Relaxed structures: Fm-3m Co(100) on Pa-3 SrN2O6(100)

9 cells of Co(100) on 1 of SrN2O6(100), with [01-1] along [010]; the film is strained by +3.4% and +3.4% in the plane and −3.8% along its normal. The learned potential PET-MAD placed the film on the substrate, for up to three pairs of terminations. DFT then relaxed up to 6 Å on each side of the interface, with the rest of the substrate held and the rest of the film rigid, and the same atoms of each slab alone.

The strained slab of Fm-3m Co(100) alone (Co63), relaxed in r2SCAN+rVV10:
63
Lattice="7.684 0 0 0 7.684 0 0 0 24" pbc="T T F"
Co 0.521 0.235 6.997
Co 3.083 0.235 6.997
Co 5.644 0.235 6.997
Co 0.521 2.797 6.997
Co 3.083 2.797 6.997
Co 5.644 2.797 6.997
Co 0.521 5.358 6.997
Co 3.083 5.358 6.997
Co 5.644 5.358 6.997
Co 1.802 1.516 8.639
Co 4.363 1.516 8.639
Co 6.925 1.516 8.639
Co 1.802 4.077 8.639
Co 4.363 4.077 8.639
Co 6.925 4.077 8.639
Co 1.802 6.639 8.639
Co 4.363 6.639 8.639
Co 6.925 6.639 8.639
Co 0.521 0.235 10.32
Co 3.083 0.235 10.32
Co 5.644 0.235 10.32
Co 0.521 2.797 10.32
Co 3.083 2.797 10.32
Co 5.644 2.797 10.32
Co 0.521 5.358 10.32
Co 3.083 5.358 10.32
Co 5.644 5.358 10.32
Co 1.802 1.516 12
Co 4.363 1.516 12
Co 6.925 1.516 12
Co 1.802 4.077 12
Co 4.363 4.077 12
Co 6.925 4.077 12
Co 1.802 6.639 12
Co 4.363 6.639 12
Co 6.925 6.639 12
Co 0.521 0.235 13.685
Co 3.083 0.235 13.685
Co 5.644 0.235 13.685
Co 0.521 2.797 13.685
Co 3.083 2.797 13.685
Co 5.644 2.797 13.685
Co 0.521 5.358 13.685
Co 3.083 5.358 13.685
Co 5.644 5.358 13.685
Co 1.802 1.516 15.37
Co 4.363 1.516 15.37
Co 6.925 1.516 15.37
Co 1.802 4.077 15.37
Co 4.363 4.077 15.37
Co 6.925 4.077 15.37
Co 1.802 6.639 15.37
Co 4.363 6.639 15.37
Co 6.925 6.639 15.37
Co 0.521 0.235 17.055
Co 3.083 0.235 17.055
Co 5.644 0.235 17.055
Co 0.521 2.797 17.055
Co 3.083 2.797 17.055
Co 5.644 2.797 17.055
Co 0.521 5.358 17.055
Co 3.083 5.358 17.055
Co 5.644 5.358 17.055
